Relaxed structures from a DFT study of one Ga atom on free-standing graphene with a divacancy whose 4 rim atoms are replaced by O

They can include metastable forms and reference structures, such as a clean host or a free molecule. Learned potentials proposed many of the starting structures, and made any amorphous part.

A slab (C66GaO4, net moment 1 μB), relaxed in r2SCAN+rVV10:
71
Lattice="14.7285 0 0 -7.3642 12.7552 0 0 0 14" pbc="T T F"
O 5.53 12.313 5.843
C 4.282 0.348 5.933
C 6.752 0.331 5.939
C 9.225 0.314 5.944
O 1.863 0.391 5.919
C 11.757 1.697 5.908
O -0.551 1.782 5.85
C 1.854 1.765 5.928
C 4.308 1.768 5.942
C 10.487 2.43 5.942
C 0.64 2.467 5.919
C 3.076 2.475 5.939
C 5.536 2.458 5.949
C 0.639 3.879 5.931
C 3.08 3.884 5.941
C -0.594 4.601 5.924
C 1.855 4.589 5.936
C 4.314 4.586 5.944
C 11.688 4.581 5.949
C -3.056 6.004 5.938
C -0.608 6.011 5.918
C 1.846 6.01 5.927
C 4.307 5.998 5.938
C 6.76 5.99 5.946
C 9.221 5.991 5.949
C -1.84 6.724 5.925
C 0.62 6.72 5.916
C 3.073 6.711 5.929
C 5.533 6.698 5.938
C 7.987 6.703 5.944
C 10.437 6.715 5.939
C -4.303 8.137 5.93
C -1.853 8.146 5.919
C 0.61 8.132 5.911
C 3.066 8.123 5.922
C 5.524 8.118 5.931
C 7.971 8.112 5.934
C -0.625 8.846 5.913
C 1.838 8.831 5.912
C 4.301 8.826 5.927
C 6.742 8.826 5.928
C 9.188 8.845 5.927
C -3.089 8.862 5.923
C -5.578 10.246 5.918
C 1.839 10.248 5.91
C 4.309 10.234 5.92
C 6.747 10.239 5.917
C -3.118 10.285 5.921
C -0.633 10.258 5.917
C 3.067 10.942 5.914
C 5.532 10.94 5.908
O 7.941 10.919 5.911
C -4.38 11.014 5.92
C -1.872 10.972 5.923
C 0.605 10.959 5.919
C 3.082 12.35 5.945
C -4.314 12.435 5.923
C -1.851 12.385 5.931
C 0.62 12.372 5.933
C 11.693 0.27 6.001
C 6.77 1.746 5.95
C 9.246 1.735 5.954
C 8.008 2.448 5.956
C 12.961 2.466 6.003
C -1.806 3.883 5.952
C 5.54 3.878 5.95
C 8.004 3.864 5.956
C 10.469 3.852 5.955
C 6.769 4.577 5.952
C 9.232 4.568 5.956
Ga 12.323 1.362 8.157

A slab (C66GaO4), relaxed in r2SCAN+rVV10:
71
Lattice="14.7285 0 0 -7.3642 12.7552 0 0 0 14" pbc="T T F"
C 3.078 2.508 6.236
C 0.631 3.921 6.235
C 3.075 3.913 6.211
C 5.534 3.901 6.229
C 1.849 4.621 6.211
C 4.308 4.612 6.21
C 6.762 4.599 6.237
C -0.618 6.031 6.25
C 1.838 6.038 6.21
C 4.299 6.021 6.202
C 6.752 6.011 6.229
C 0.609 6.745 6.228
C 3.063 6.735 6.202
C 5.524 6.717 6.21
C 3.053 8.143 6.21
C 5.512 8.135 6.211
C 0.599 8.157 6.236
C 4.287 8.843 6.211
C 6.731 8.835 6.235
C 1.827 8.855 6.228
C 4.284 10.248 6.235
C 1.832 10.274 6.25
C 9.219 0.346 6.279
C 11.671 0.306 6.303
O 1.834 0.429 6.323
C 4.271 0.373 6.284
C 6.747 0.358 6.273
C 11.75 1.719 6.304
O -0.548 1.804 6.323
C 1.851 1.819 6.254
C 4.306 1.794 6.259
C 6.768 1.77 6.266
C 9.242 1.758 6.282
C 10.486 2.449 6.291
C 0.647 2.514 6.254
C 5.53 2.482 6.251
C 8 2.473 6.268
C 12.934 2.494 6.304
C -1.815 3.886 6.284
C 7.998 3.885 6.258
C 10.462 3.872 6.282
C -0.601 4.628 6.258
C 9.222 4.589 6.268
C 11.674 4.597 6.279
C -3.066 6.023 6.273
C 9.214 6.008 6.265
C -1.853 6.747 6.265
C 7.979 6.725 6.25
C 10.427 6.733 6.273
C 7.963 8.128 6.258
C -4.312 8.158 6.279
C -1.861 8.166 6.268
C -3.101 8.884 6.282
C -0.637 8.87 6.258
C 9.176 8.869 6.284
C 6.714 10.241 6.253
C -5.573 10.262 6.303
C -3.124 10.307 6.291
C -0.639 10.283 6.268
C 5.51 10.937 6.253
C -4.389 11.037 6.304
C -1.88 10.998 6.282
C 0.594 10.985 6.265
C 3.055 10.961 6.257
O 7.909 10.952 6.322
O 5.528 12.327 6.322
C -4.31 12.45 6.304
C -1.858 12.41 6.28
C 0.615 12.398 6.273
C 3.091 12.383 6.283
Ga 14.726 0 7.798

A slab (C66GaO4), relaxed in r2SCAN+rVV10:
71
Lattice="14.7285 0 0 -7.3642 12.7552 0 0 0 14" pbc="T T F"
C 7.973 3.907 5.841
C 10.435 3.918 5.837
C 6.738 4.615 5.829
C 9.201 4.622 5.813
C 6.737 6.027 5.825
C 9.204 6.036 5.828
C 7.97 6.735 5.843
C 7.978 2.491 5.945
C 10.447 2.507 5.933
C -1.835 3.93 5.911
C 5.507 3.911 5.886
C 4.283 4.62 5.904
C 11.655 4.634 5.863
C 4.282 6.036 5.916
C -3.07 6.053 5.899
C 5.51 6.738 5.899
C 10.427 6.758 5.89
C 4.273 1.802 6.035
C 6.743 1.787 6.012
C 9.221 1.788 6.025
C 0.591 2.499 6.042
C 3.037 2.504 6.015
C 5.502 2.495 5.967
C 12.898 2.541 5.981
C 0.608 3.919 5.987
C 3.049 3.918 5.956
C -0.608 4.649 5.954
C 1.831 4.631 5.97
C -0.613 6.059 5.989
C 1.831 6.054 5.994
C -1.849 6.771 5.985
C 0.614 6.771 6.042
C 3.061 6.757 5.995
C 5.508 8.141 6.042
C 7.971 8.133 5.958
C -4.301 8.174 5.997
C 4.26 0.381 6.129
C 6.743 0.376 6.126
O -0.631 1.841 6.09
C 1.809 1.792 6.075
C 11.683 1.797 6.072
C -1.851 8.189 6.076
C 0.617 8.187 6.143
C 3.066 8.172 6.13
C 6.747 8.828 6.071
C -3.09 8.901 6.09
C 9.189 8.863 6.066
O 1.838 0.411 6.167
C 9.229 0.378 6.21
C -0.618 8.893 6.158
C 1.848 8.89 6.23
C 4.302 8.864 6.231
C -3.117 10.321 6.17
C -0.618 10.308 6.21
C -4.385 11.04 6.23
C -1.87 11.014 6.186
C -1.863 12.425 6.158
C 0.622 12.432 6.213
C -4.337 12.466 6.191
C -5.577 10.249 6.28
C 0.624 11.015 6.274
C 1.872 10.312 6.357
C 3.121 12.461 6.446
C 11.705 0.435 6.47
C 6.781 10.156 6.472
C 3.114 11.008 6.546
C 4.331 10.236 6.611
O 7.967 10.844 6.579
C 5.625 10.706 7.088
Ga 12.915 0.495 8.16
O 5.792 11.364 8.187

A slab (C66GaO4), relaxed in r2SCAN+rVV10:
71
Lattice="14.7285 0 0 -7.3642 12.7552 0 0 0 14" pbc="T T F"
O 12.131 0.259 5.882
Ga 6.505 12.128 6.108
C 11.532 0.481 6.987
C 3.069 12.404 7.445
C 3.123 10.988 7.549
O -0.608 1.799 7.615
C 11.699 1.793 7.582
C 9.222 0.347 7.696
C 12.916 2.497 7.669
C 1.884 10.282 7.692
C 4.389 10.281 7.669
C 0.633 10.979 7.738
C 5.657 10.958 7.667
O 1.86 0.383 7.822
C 1.831 1.76 7.824
C 9.226 1.767 7.799
C 0.611 2.465 7.757
C 10.462 2.477 7.816
C -1.816 3.892 7.824
C 0.629 3.882 7.824
C -0.592 4.611 7.84
C 0.637 8.155 7.83
C -0.602 8.86 7.827
C 1.868 8.862 7.791
C -0.607 10.272 7.801
C -1.855 10.98 7.843
C 0.625 12.393 7.774
C 6.751 0.344 7.853
C 4.277 0.35 7.872
C 4.291 1.772 7.908
C 6.757 1.757 7.911
C 3.056 2.476 7.895
C 7.995 2.462 7.917
C 3.068 3.888 7.925
C 10.456 3.883 7.943
C 1.85 4.599 7.892
C 11.678 4.594 7.909
C -3.048 6.014 7.945
C -0.594 6.021 7.869
C 1.853 6.023 7.899
C -1.83 6.734 7.897
C 0.633 6.737 7.866
C 3.082 6.732 7.927
C -1.832 8.154 7.882
C 3.093 8.15 7.859
C -3.071 8.866 7.92
C 4.329 8.863 7.862
C -3.098 10.288 7.892
C -4.364 11.008 7.913
C -4.318 12.433 7.865
C -1.849 12.392 7.857
C 5.521 2.466 7.951
C 5.526 3.883 8.007
C 7.991 3.878 8.014
C 4.302 4.591 7.986
C 9.221 4.585 8.024
C 4.303 6.007 7.995
C 10.449 6.718 8.01
C -4.281 8.136 7.996
C 5.531 8.124 8.02
C 9.211 8.831 8.049
C -5.554 10.228 7.993
C 6.762 10.188 7.976
O 7.979 10.869 8.02
C 6.757 4.584 8.054
C 6.757 5.996 8.096
C 9.226 5.998 8.061
C 5.53 6.707 8.056
C 7.993 6.697 8.108
C 7.993 8.099 8.118
C 6.769 8.798 8.092

A slab (C66GaO4), relaxed in r2SCAN+rVV10:
71
Lattice="14.7285 0 0 -7.3642 12.7552 0 0 0 14" pbc="T T F"
O 5.05 12.643 5.397
C 11.643 0.371 6.215
C 11.733 1.788 6.612
O -0.586 1.808 6.719
C 12.941 2.506 6.684
C 9.252 1.766 6.805
C 0.626 2.473 6.825
C 10.488 2.48 6.767
C -1.799 3.904 6.812
C 10.472 3.891 6.845
C 3.113 12.387 6.779
C 9.252 0.344 6.858
C 1.846 1.767 6.898
C 4.308 1.778 6.942
C 6.777 1.761 6.916
C 3.072 2.482 6.924
C 5.539 2.47 6.928
C 8.017 2.465 6.868
C 0.644 3.89 6.866
C 3.084 3.894 6.926
C 5.544 3.888 6.931
C 8.009 3.884 6.896
C -0.578 4.62 6.872
C 1.865 4.603 6.921
C 4.319 4.595 6.946
C 6.775 4.588 6.934
C 9.237 4.594 6.9
C 11.692 4.605 6.853
C -3.038 6.025 6.924
C -0.583 6.028 6.936
C 6.769 0.349 6.956
O 1.873 0.391 6.951
C 4.292 0.357 6.978
C 1.864 6.025 6.965
C 4.319 6.009 6.981
C 6.773 6 6.98
C 9.238 6.007 6.955
C -1.819 6.742 6.957
C 0.644 6.74 6.979
C 3.093 6.729 6.994
C 5.547 6.707 7.011
C 8.005 6.706 6.999
C 10.458 6.73 6.967
C -4.274 8.149 7.026
C 3.099 8.144 7.034
C -1.823 8.162 7.006
C 0.645 8.156 7.022
C -3.062 8.876 7.033
C -0.593 8.867 7.02
C 1.875 8.86 7.049
C -0.598 10.279 7.014
C 1.89 10.282 7.028
C -1.845 10.988 7.019
C 0.644 10.985 6.994
C 3.131 10.987 6.995
C -4.306 12.443 7.014
C -1.834 12.399 6.992
C 0.646 12.398 6.955
C 5.547 8.12 7.076
C 8 8.107 7.069
C 4.333 8.849 7.088
C 6.779 8.806 7.115
C 9.217 8.844 7.093
C -3.091 10.298 7.051
C -4.358 11.02 7.089
C -5.554 10.242 7.175
C 4.378 10.265 7.176
C 6.765 10.198 7.289
O 7.984 10.879 7.346
C 5.611 10.937 7.43
Ga 5.717 12.634 8.603

A slab (C66GaO4), relaxed in r2SCAN+rVV10:
71
Lattice="14.7285 0 0 -7.3642 12.7552 0 0 0 14" pbc="T T F"
Ga 7.339 12.747 6.188
O 1.827 0.424 7.649
C 9.212 0.34 7.704
C 11.663 0.301 7.684
C 4.264 0.367 7.691
C 6.739 0.352 7.705
C 11.742 1.713 7.677
O -0.555 1.799 7.652
C 1.844 1.813 7.723
C 4.299 1.789 7.717
C 6.76 1.765 7.71
C 9.234 1.752 7.695
C 10.478 2.444 7.687
C 0.641 2.509 7.726
C 3.071 2.502 7.745
C 5.522 2.476 7.727
C 7.993 2.467 7.707
C 12.926 2.488 7.676
C -1.822 3.881 7.7
C 7.99 3.88 7.722
C 10.455 3.867 7.698
C -0.609 4.622 7.732
C 9.215 4.584 7.714
C 11.666 4.592 7.705
C -3.073 6.017 7.716
C -0.625 6.025 7.746
C 9.207 6.003 7.724
C -1.86 6.742 7.729
C 7.972 6.719 7.746
C 10.42 6.727 7.717
C 7.956 8.122 7.742
C -4.32 8.153 7.712
C -1.868 8.161 7.726
C -3.108 8.878 7.708
C -0.644 8.865 7.74
C 9.169 8.864 7.71
C 6.707 10.236 7.748
C -5.58 10.256 7.687
C -3.132 10.301 7.695
C -0.646 10.277 7.724
C 5.503 10.931 7.749
O 7.902 10.946 7.671
C -4.396 11.031 7.68
C -1.887 10.993 7.703
C 0.587 10.98 7.728
C 3.048 10.956 7.745
O 5.52 12.321 7.671
C -4.317 12.444 7.673
C -1.865 12.404 7.699
C 0.607 12.393 7.711
C 3.083 12.377 7.707
C 0.623 3.915 7.754
C 3.068 3.907 7.781
C 5.527 3.895 7.758
C 1.842 4.615 7.786
C 4.301 4.606 7.787
C 6.755 4.593 7.751
C 1.83 6.033 7.798
C 4.291 6.015 7.807
C 6.745 6.005 7.77
C 0.601 6.739 7.776
C 3.055 6.729 7.812
C 5.516 6.712 7.8
C 3.046 8.138 7.807
C 5.505 8.13 7.803
C 0.592 8.152 7.77
C 1.82 8.849 7.782
C 4.279 8.837 7.805
C 6.724 8.829 7.771
C 4.276 10.243 7.774
C 1.824 10.269 7.754
